Relaxed crystal structures

SrCu2InSn (P4/nmm), relaxed in r2SCAN:
{"group": "P4/nmm", "origin": 2, "cell": {"a": 4.508, "c": 10.905}, "sites": [["Sr", "2c", 0.25, 0.25, 0.2526], ["In", "2a", 0.75, 0.25, 0], ["Cu", "2c", 0.25, 0.25, 0.6377], ["Sn", "2b", 0.75, 0.25, 0.5], ["Cu", "2c", 0.25, 0.25, 0.8636]]}

BaPd2CdSn (P4/nmm), relaxed in r2SCAN:
{"group": "P4/nmm", "origin": 2, "cell": {"a": 4.634, "c": 11.438}, "sites": [["Ba", "2c", 0.25, 0.25, 0.2463], ["Cd", "2a", 0.75, 0.25, 0], ["Pd", "2c", 0.25, 0.25, 0.6223], ["Sn", "2b", 0.75, 0.25, 0.5], ["Pd", "2c", 0.25, 0.25, 0.8653]]}

BaCd2InSn (P4/nmm), relaxed in r2SCAN:
{"group": "P4/nmm", "origin": 2, "cell": {"a": 4.887, "c": 12.266}, "sites": [["Ba", "2c", 0.25, 0.25, 0.2522], ["In", "2a", 0.75, 0.25, 0], ["Cd", "2c", 0.25, 0.25, 0.6391], ["Sn", "2b", 0.75, 0.25, 0.5], ["Cd", "2c", 0.25, 0.25, 0.8656]]}
